Relaxed structures from a DFT study of Ru substituting for Al at the coincidence interface of RuAl(110) with N-terminated TiN(111)

They can include metastable forms and reference structures, such as a clean host or a free molecule. Learned potentials proposed many of the starting structures, and made any amorphous part.

A slab (Al77N84Ru79Ti63, net moment 5.6 μB), relaxed in r2SCAN with the first 68 atoms held:
303
Lattice="-2.9827 8.4365 0 -17.8964 -4.2182 0 0 0 32.23" pbc="T T F"
Ti -1.321 0.802 12.336
Ti -6.276 -0.769 12.412
Ti -9.238 -0.168 12.442
Ti -15.205 1.019 12.412
Ti -4.257 1.421 12.355
Ti -18.213 1.636 12.414
Ti -8.235 4.855 12.425
Ti -11.225 5.445 12.398
Ti -3.301 6.458 12.401
Ti -11.24 -2.417 12.469
Ti -17.233 -1.185 12.519
Ti -12.188 0.432 12.473
Ti -7.21 2.055 12.483
Ti -10.185 2.658 12.524
Ti -13.209 3.204 12.53
Ti -16.2 3.789 12.487
Ti -5.223 4.242 12.515
Ti -19.212 4.401 12.464
Ti -6.272 7.06 12.455
Ti -14.247 -1.791 12.582
Ti -2.273 3.633 12.556
N -3.921 3.05 13.396
N -17.866 3.3 13.392
N -6.909 3.782 13.394
N -1.998 5.39 13.387
N -2.969 8.17 13.4
N -2.942 0.342 13.499
N -0.981 2.365 13.473
N -14.887 2.618 13.476
N -9.933 4.431 13.505
N -4.916 5.973 13.455
N -12.853 -2.908 13.636
N -15.898 -2.361 13.563
N -10.828 -0.698 13.597
N -16.986 0.495 13.564
N -5.899 0.877 13.577
N -8.864 1.602 13.601
N -11.845 2.06 13.577
N -12.892 4.904 13.593
N -7.933 -1.406 13.687
N -13.88 -0.031 13.684
N -7.905 6.545 13.69
Ru -12.301 -0.96 15.003
Ru -15.267 -0.964 15.062
Ru -9.402 -0.799 15.101
Ru -6.415 -0.804 15.058
Al -1.974 1.276 15.077
Ru -9.4 3.31 15.141
Ru -12.399 3.364 15.148
Al -10.833 5.459 15.139
Al -16.813 -3.007 15.232
Ru -18.279 -0.886 15.155
Al -13.861 1.266 15.199
Al -10.934 1.277 15.225
Ru -6.46 3.392 15.242
Ru -6.472 7.604 15.171
Al -13.825 -3.034 15.338
Al -16.813 1.253 15.299
Al -7.927 1.266 15.298
Al -4.974 1.277 15.258
Ru -18.278 3.332 15.291
Ru -3.528 3.348 15.3
Ru -15.349 3.351 15.258
Al -13.794 5.417 15.286
Al -1.943 5.439 15.27
Al -7.901 5.463 15.307
Al -4.966 5.511 15.307
Ru -3.383 7.598 15.253
N -15.862 -2.291 6.54
N -7.933 -1.292 6.541
N -2.956 0.321 6.5
N -16.857 0.519 6.537
N -5.948 0.921 6.52
N -8.925 1.519 6.55
N -0.954 2.533 6.512
N -3.948 3.134 6.51
N -17.85 3.335 6.534
N -6.937 3.728 6.522
N -9.92 4.326 6.541
N -1.95 5.342 6.513
N -4.942 5.941 6.506
N -7.933 6.54 6.518
N -2.943 8.158 6.505
N -12.888 -2.898 6.559
N -10.907 -0.689 6.56
N -13.879 -0.087 6.559
N -11.898 2.117 6.564
N -14.872 2.725 6.559
N -12.898 4.931 6.558
Ti -2.617 2.022 7.247
Ti -4.607 7.643 7.237
Ti -14.542 -3.407 7.305
Ti -17.524 -2.799 7.264
Ti -9.581 -1.805 7.302
Ti -12.555 -1.201 7.317
Ti -15.535 -0.594 7.3
Ti -4.616 -0.192 7.252
Ti -18.522 0.012 7.269
Ti -7.596 0.407 7.293
Ti -10.57 1.007 7.322
Ti -13.548 1.609 7.317
Ti -16.532 2.217 7.289
Ti -5.604 2.622 7.268
Ti -19.515 2.822 7.255
Ti -8.588 3.219 7.293
Ti -11.57 3.818 7.309
Ti -14.55 4.423 7.316
Ti -3.614 4.832 7.263
Ti -6.6 5.428 7.264
Ti -9.584 6.028 7.278
N -17.191 -1.182 8.83
N -6.275 -0.77 8.814
N -9.256 -0.167 8.844
N -1.297 0.831 8.792
N -4.285 1.433 8.798
N -18.18 1.626 8.824
N -7.264 2.037 8.829
N -2.278 3.647 8.799
N -16.194 3.843 8.845
N -5.276 4.248 8.796
N -19.182 4.445 8.815
N -8.262 4.843 8.814
N -11.241 5.444 8.837
N -3.276 6.45 8.797
N -6.273 7.054 8.795
N -11.236 -2.387 8.858
N -14.208 -1.79 8.858
N -12.23 0.42 8.861
N -15.201 1.017 8.852
N -10.243 2.635 8.852
N -13.215 3.235 8.858
Ti -2.967 0.286 9.872
Ti -16.839 0.491 9.937
Ti -5.959 0.901 9.931
Ti -0.97 2.51 9.912
Ti -3.957 3.106 9.932
Ti -17.835 3.296 9.937
Ti -9.91 4.327 9.944
Ti -1.953 5.313 9.922
Ti -4.971 5.923 9.925
Ti -7.961 6.531 9.937
Ti -2.923 8.12 9.873
Ti -12.88 -2.906 9.996
Ti -15.857 -2.311 9.978
Ti -7.938 -1.311 9.962
Ti -10.869 -0.714 9.985
Ti -13.839 -0.125 9.979
Ti -8.911 1.514 9.996
Ti -11.892 2.109 9.994
Ti -14.868 2.704 9.97
Ti -6.925 3.719 9.95
Ti -12.897 4.932 9.97
N -17.523 -2.856 11.131
N -2.616 1.968 11.119
N -19.529 2.787 11.119
N -3.614 4.775 11.132
N -6.596 5.405 11.148
N -4.628 7.589 11.108
N -9.574 -1.838 11.206
N -12.56 -1.253 11.249
N -15.541 -0.675 11.231
N -4.615 -0.252 11.157
N -18.524 -0.066 11.171
N -7.584 0.371 11.21
N -10.566 0.978 11.226
N -13.549 1.544 11.21
N -16.536 2.158 11.172
N -5.601 2.583 11.156
N -8.591 3.196 11.189
N -11.568 3.767 11.205
N -14.531 4.357 11.218
N -17.51 4.993 11.195
N -9.571 6.003 11.164
Ru -15.32 1.202 17.25
Ru -12.37 1.204 17.227
Ru -0.472 1.23 17.236
Ru -9.418 5.467 17.227
Ru -15.368 -2.992 17.286
Al -16.83 -0.886 17.312
Al -13.864 -0.891 17.31
Al -10.889 -0.875 17.33
Al -7.873 -0.868 17.347
Al -4.924 -0.861 17.341
Ru -18.329 1.231 17.276
Ru -9.405 1.206 17.277
Ru -6.417 1.233 17.292
Ru -3.415 1.259 17.252
Al -13.822 3.343 17.315
Al -10.877 3.336 17.276
Al -7.932 3.341 17.341
Al -1.894 3.351 17.336
Ru -3.437 5.449 17.286
Ru -15.322 5.471 17.299
Ru -12.341 5.484 17.253
Ru -6.435 5.463 17.319
Al -4.966 7.565 17.328
Al -19.861 3.338 17.372
Al -16.818 3.341 17.386
Al -4.947 3.354 17.418
Al -16.868 -2.986 19.392
Al -13.864 -2.987 19.409
Ru -18.334 -0.876 19.418
Ru -15.356 -0.877 19.404
Ru -12.373 -0.875 19.413
Ru -9.39 -0.877 19.427
Ru -6.404 -0.868 19.427
Al -16.836 1.237 19.393
Al -13.852 1.233 19.398
Al -10.888 1.232 19.396
Al -7.908 1.232 19.417
Al -4.908 1.242 19.409
Al -1.934 1.238 19.394
Ru -18.348 3.346 19.428
Ru -15.333 3.344 19.418
Ru -12.361 3.342 19.388
Ru -9.399 3.343 19.398
Ru -3.416 3.342 19.442
Al -4.923 5.45 19.423
Al -13.841 5.452 19.415
Al -10.875 5.455 19.402
Al -7.922 5.455 19.406
Al -1.937 5.455 19.41
Ru -6.411 7.568 19.431
Ru -3.443 7.566 19.432
Ru -6.43 3.34 19.452
Ru -15.362 -2.982 21.522
Al -16.841 -0.872 21.524
Al -13.863 -0.874 21.513
Al -10.886 -0.88 21.519
Al -7.902 -0.874 21.53
Al -4.918 -0.865 21.538
Ru -18.34 1.229 21.52
Ru -15.355 1.248 21.523
Ru -12.364 1.248 21.527
Ru -9.395 1.231 21.526
Ru -6.413 1.239 21.539
Ru -3.423 1.24 21.535
Ru -0.441 1.234 21.531
Al -19.826 3.342 21.534
Al -16.863 3.34 21.498
Al -13.851 3.342 21.518
Al -10.863 3.348 21.497
Al -7.926 3.344 21.541
Al -4.92 3.347 21.537
Al -1.927 3.343 21.535
Ru -15.359 5.436 21.53
Ru -12.365 5.439 21.532
Ru -9.386 5.462 21.529
Ru -6.418 5.454 21.539
Ru -3.427 5.453 21.54
Al -4.92 7.563 21.542
Al -16.833 -2.993 23.639
Al -13.875 -2.978 23.613
Ru -18.333 -0.885 23.626
Ru -15.352 -0.873 23.621
Ru -12.375 -0.875 23.621
Ru -9.393 -0.875 23.627
Ru -6.412 -0.858 23.633
Al -19.814 1.234 23.639
Al -16.854 1.223 23.604
Al -13.861 1.223 23.602
Al -10.875 1.23 23.62
Al -7.918 1.247 23.643
Al -4.918 1.244 23.641
Al -1.931 1.23 23.64
Ru -18.308 3.338 23.633
Ru -6.422 3.35 23.629
Ru -3.422 3.347 23.63
Ru -9.424 3.35 23.639
Al -13.865 5.467 23.605
Al -10.871 5.467 23.615
Al -7.916 5.457 23.65
Al -4.92 5.455 23.644
Ru -6.413 7.565 23.632
Ru -3.415 7.559 23.628
Ru -15.346 3.344 23.657
Ru -12.38 3.347 23.661
Ru -15.317 -2.997 25.736
Al -16.84 -0.918 25.712
Al -13.87 -0.863 25.709
Al -10.881 -0.882 25.71
Al -4.929 -0.874 25.717
Al -7.907 -0.827 25.718
Ru -18.286 1.229 25.731
Ru -15.361 1.236 25.702
Ru -12.382 1.24 25.71
Ru -9.433 1.25 25.742
Ru -3.424 1.236 25.732
Ru -0.436 1.219 25.733
Ru -6.412 1.253 25.734
Al -19.81 3.334 25.716
Ru -13.864 3.346 25.721
Al -1.919 3.346 25.711
Al -7.921 3.355 25.72
Al -4.917 3.353 25.709
Ru -15.35 5.45 25.706
Ru -12.371 5.459 25.709
Ru -9.442 5.463 25.741
Ru -6.418 5.454 25.737
Ru -3.413 5.45 25.731
Al -4.915 7.554 25.71
Al -16.818 3.345 25.774
Al -10.912 3.347 25.78

A slab (Al77N84Ru79Ti63, net moment 5.2 μB), relaxed in r2SCAN with the first 68 atoms held:
303
Lattice="-2.9827 8.4365 0 -17.8964 -4.2182 0 0 0 32.23" pbc="T T F"
Ti -1.321 0.802 12.336
Ti -6.276 -0.769 12.412
Ti -9.238 -0.168 12.442
Ti -15.205 1.019 12.412
Ti -4.257 1.421 12.355
Ti -18.213 1.636 12.414
Ti -8.235 4.855 12.425
Ti -11.225 5.445 12.398
Ti -3.301 6.458 12.401
Ti -11.24 -2.417 12.469
Ti -17.233 -1.185 12.519
Ti -12.188 0.432 12.473
Ti -7.21 2.055 12.483
Ti -10.185 2.658 12.524
Ti -13.209 3.204 12.53
Ti -16.2 3.789 12.487
Ti -5.223 4.242 12.515
Ti -19.212 4.401 12.464
Ti -6.272 7.06 12.455
Ti -14.247 -1.791 12.582
Ti -2.273 3.633 12.556
N -3.921 3.05 13.396
N -17.866 3.3 13.392
N -6.909 3.782 13.394
N -1.998 5.39 13.387
N -2.969 8.17 13.4
N -2.942 0.342 13.499
N -0.981 2.365 13.473
N -14.887 2.618 13.476
N -9.933 4.431 13.505
N -4.916 5.973 13.455
N -12.853 -2.908 13.636
N -15.898 -2.361 13.563
N -10.828 -0.698 13.597
N -16.986 0.495 13.564
N -5.899 0.877 13.577
N -8.864 1.602 13.601
N -11.845 2.06 13.577
N -12.892 4.904 13.593
N -7.933 -1.406 13.687
N -13.88 -0.031 13.684
N -7.905 6.545 13.69
Ru -12.301 -0.96 15.003
Ru -15.267 -0.964 15.062
Ru -9.402 -0.799 15.101
Ru -6.415 -0.804 15.058
Al -1.974 1.276 15.077
Ru -9.4 3.31 15.141
Ru -12.399 3.364 15.148
Al -10.833 5.459 15.139
Al -16.813 -3.007 15.232
Ru -18.279 -0.886 15.155
Al -13.861 1.266 15.199
Al -10.934 1.277 15.225
Ru -6.46 3.392 15.242
Ru -6.472 7.604 15.171
Al -13.825 -3.034 15.338
Al -16.813 1.253 15.299
Al -7.927 1.266 15.298
Al -4.974 1.277 15.258
Ru -18.278 3.332 15.291
Ru -3.528 3.348 15.3
Ru -15.349 3.351 15.258
Al -13.794 5.417 15.286
Al -1.943 5.439 15.27
Al -7.901 5.463 15.307
Al -4.966 5.511 15.307
Ru -3.383 7.598 15.253
N -15.862 -2.292 6.539
N -7.933 -1.292 6.541
N -2.957 0.321 6.501
N -16.857 0.518 6.536
N -5.948 0.921 6.521
N -0.954 2.532 6.512
N -3.949 3.134 6.51
N -17.851 3.334 6.533
N -6.938 3.728 6.523
N -9.921 4.326 6.541
N -1.951 5.341 6.512
N -4.943 5.94 6.506
N -7.933 6.54 6.517
N -2.943 8.157 6.505
N -12.888 -2.899 6.558
N -10.908 -0.689 6.56
N -13.879 -0.088 6.559
N -8.926 1.518 6.55
N -11.899 2.117 6.564
N -14.872 2.724 6.558
N -12.898 4.931 6.558
Ti -2.617 2.022 7.247
Ti -4.607 7.643 7.236
Ti -14.542 -3.408 7.304
Ti -17.524 -2.799 7.263
Ti -9.581 -1.805 7.302
Ti -12.555 -1.201 7.317
Ti -15.535 -0.595 7.298
Ti -4.617 -0.192 7.252
Ti -18.522 0.012 7.268
Ti -7.596 0.406 7.294
Ti -10.57 1.006 7.323
Ti -13.549 1.608 7.316
Ti -16.532 2.216 7.288
Ti -5.605 2.622 7.269
Ti -19.516 2.822 7.254
Ti -8.589 3.219 7.294
Ti -11.571 3.817 7.309
Ti -14.55 4.422 7.316
Ti -3.614 4.832 7.262
Ti -6.601 5.428 7.265
Ti -9.585 6.028 7.279
N -17.191 -1.181 8.829
N -6.275 -0.771 8.814
N -9.256 -0.168 8.844
N -1.297 0.831 8.791
N -4.285 1.433 8.798
N -18.181 1.627 8.823
N -7.264 2.036 8.83
N -2.278 3.647 8.799
N -16.195 3.843 8.845
N -5.275 4.248 8.796
N -19.182 4.445 8.814
N -8.261 4.843 8.815
N -11.241 5.444 8.837
N -3.276 6.45 8.796
N -6.273 7.054 8.795
N -11.237 -2.387 8.858
N -14.208 -1.79 8.857
N -12.231 0.42 8.86
N -15.201 1.017 8.851
N -10.243 2.634 8.852
N -13.215 3.235 8.858
Ti -2.967 0.285 9.872
Ti -16.839 0.489 9.936
Ti -5.959 0.9 9.931
Ti -0.97 2.509 9.912
Ti -3.957 3.105 9.932
Ti -17.835 3.295 9.937
Ti -9.911 4.327 9.944
Ti -1.953 5.312 9.922
Ti -4.971 5.922 9.925
Ti -7.962 6.53 9.937
Ti -2.923 8.119 9.873
Ti -12.88 -2.907 9.996
Ti -15.857 -2.313 9.977
Ti -7.938 -1.311 9.962
Ti -10.869 -0.714 9.985
Ti -13.839 -0.125 9.979
Ti -8.911 1.514 9.996
Ti -11.893 2.108 9.994
Ti -14.868 2.703 9.969
Ti -6.925 3.719 9.95
Ti -12.897 4.932 9.97
N -17.524 -2.856 11.131
N -2.616 1.968 11.119
N -19.529 2.787 11.119
N -3.614 4.775 11.132
N -6.596 5.405 11.148
N -4.628 7.589 11.108
N -9.575 -1.838 11.206
N -12.56 -1.253 11.249
N -15.541 -0.675 11.23
N -4.615 -0.252 11.157
N -18.524 -0.066 11.17
N -7.584 0.371 11.21
N -10.567 0.978 11.226
N -13.55 1.544 11.21
N -16.536 2.158 11.172
N -5.601 2.583 11.156
N -8.591 3.196 11.189
N -11.568 3.767 11.205
N -14.531 4.357 11.218
N -17.511 4.993 11.195
N -9.571 6.003 11.165
Ru -12.37 1.205 17.231
Ru -0.47 1.23 17.234
Ru -3.414 1.261 17.249
Ru -9.418 5.468 17.225
Ru -15.368 -2.988 17.284
Al -16.829 -0.884 17.312
Al -13.863 -0.887 17.315
Al -10.89 -0.872 17.336
Al -7.874 -0.867 17.347
Al -4.926 -0.86 17.34
Ru -18.328 1.232 17.277
Ru -15.32 1.206 17.252
Ru -9.406 1.205 17.279
Ru -6.418 1.234 17.291
Al -13.821 3.343 17.32
Al -10.877 3.336 17.279
Al -7.937 3.341 17.344
Al -1.893 3.352 17.333
Ru -15.322 5.473 17.298
Ru -12.342 5.485 17.253
Ru -6.437 5.464 17.317
Ru -3.437 5.452 17.284
Al -4.967 7.566 17.326
Al -19.857 3.34 17.374
Al -16.819 3.342 17.386
Al -4.947 3.355 17.415
Al -16.865 -2.983 19.392
Al -13.872 -2.982 19.398
Ru -18.333 -0.871 19.415
Ru -15.357 -0.872 19.409
Ru -12.373 -0.878 19.424
Ru -9.389 -0.879 19.434
Ru -6.405 -0.866 19.426
Al -16.831 1.243 19.396
Al -13.85 1.237 19.401
Al -10.894 1.234 19.405
Al -7.914 1.234 19.417
Al -4.905 1.245 19.402
Al -1.935 1.242 19.388
Ru -12.359 3.349 19.398
Ru -9.405 3.341 19.407
Ru -6.43 3.34 19.445
Ru -3.414 3.347 19.436
Ru -18.341 3.351 19.435
Ru -15.337 3.355 19.424
Al -13.84 5.454 19.41
Al -10.867 5.457 19.39
Al -7.927 5.455 19.407
Al -4.924 5.452 19.416
Al -1.935 5.461 19.408
Ru -6.414 7.57 19.426
Ru -3.444 7.57 19.426
Ru -15.352 -2.979 21.525
Al -16.845 -0.87 21.525
Al -13.868 -0.867 21.524
Al -10.881 -0.873 21.535
Al -7.897 -0.869 21.532
Al -4.919 -0.867 21.535
Ru -18.336 1.24 21.52
Ru -15.359 1.244 21.529
Ru -12.372 1.235 21.544
Ru -9.39 1.231 21.537
Ru -6.407 1.241 21.529
Ru -3.423 1.244 21.528
Ru -0.445 1.241 21.524
Al -19.835 3.349 21.524
Al -16.842 3.349 21.521
Al -13.853 3.345 21.522
Al -10.884 3.342 21.522
Al -7.916 3.348 21.532
Al -4.918 3.349 21.526
Al -1.928 3.353 21.528
Ru -15.348 5.459 21.531
Ru -12.372 5.455 21.534
Ru -9.401 5.458 21.534
Ru -6.416 5.458 21.53
Ru -3.429 5.459 21.529
Al -4.922 7.568 21.532
Al -16.853 -2.979 23.628
Al -13.874 -2.973 23.635
Ru -18.344 -0.878 23.623
Ru -15.355 -0.87 23.619
Ru -12.377 -0.858 23.641
Ru -9.38 -0.862 23.646
Ru -6.412 -0.864 23.628
Al -16.87 1.217 23.63
Al -10.86 1.226 23.636
Al -4.918 1.244 23.629
Al -1.935 1.237 23.631
Al -13.889 1.254 23.63
Al -7.876 1.265 23.637
Ru -18.333 3.348 23.617
Ru -15.365 3.344 23.636
Ru -12.371 3.339 23.638
Ru -9.396 3.349 23.624
Ru -6.404 3.36 23.626
Ru -3.426 3.352 23.623
Al -10.873 5.456 23.645
Al -7.899 5.462 23.636
Al -4.918 5.465 23.629
Al -1.931 5.458 23.622
Ru -6.411 7.572 23.627
Ru -3.424 7.567 23.623
Ru -13.863 5.458 23.7
Ru -15.374 -2.97 25.722
Al -16.85 -0.855 25.709
Al -13.895 -0.852 25.714
Al -7.865 -0.862 25.73
Al -4.914 -0.876 25.712
Ru -18.354 1.241 25.73
Ru -12.376 1.241 25.701
Ru -9.384 1.217 25.725
Ru -6.389 1.245 25.737
Ru -3.429 1.239 25.727
Ru -0.447 1.244 25.73
Ru -15.365 1.268 25.719
Al -16.882 3.348 25.72
Al -10.858 3.334 25.717
Al -7.898 3.339 25.713
Al -1.939 3.348 25.71
Al -19.832 3.356 25.705
Al -13.864 3.378 25.745
Al -4.909 3.354 25.712
Ru -9.378 5.452 25.733
Ru -6.402 5.453 25.732
Ru -3.42 5.461 25.722
Al -4.916 7.568 25.712
Al -10.887 -0.893 25.75
Ru -15.409 5.461 25.759
Ru -12.324 5.46 25.764
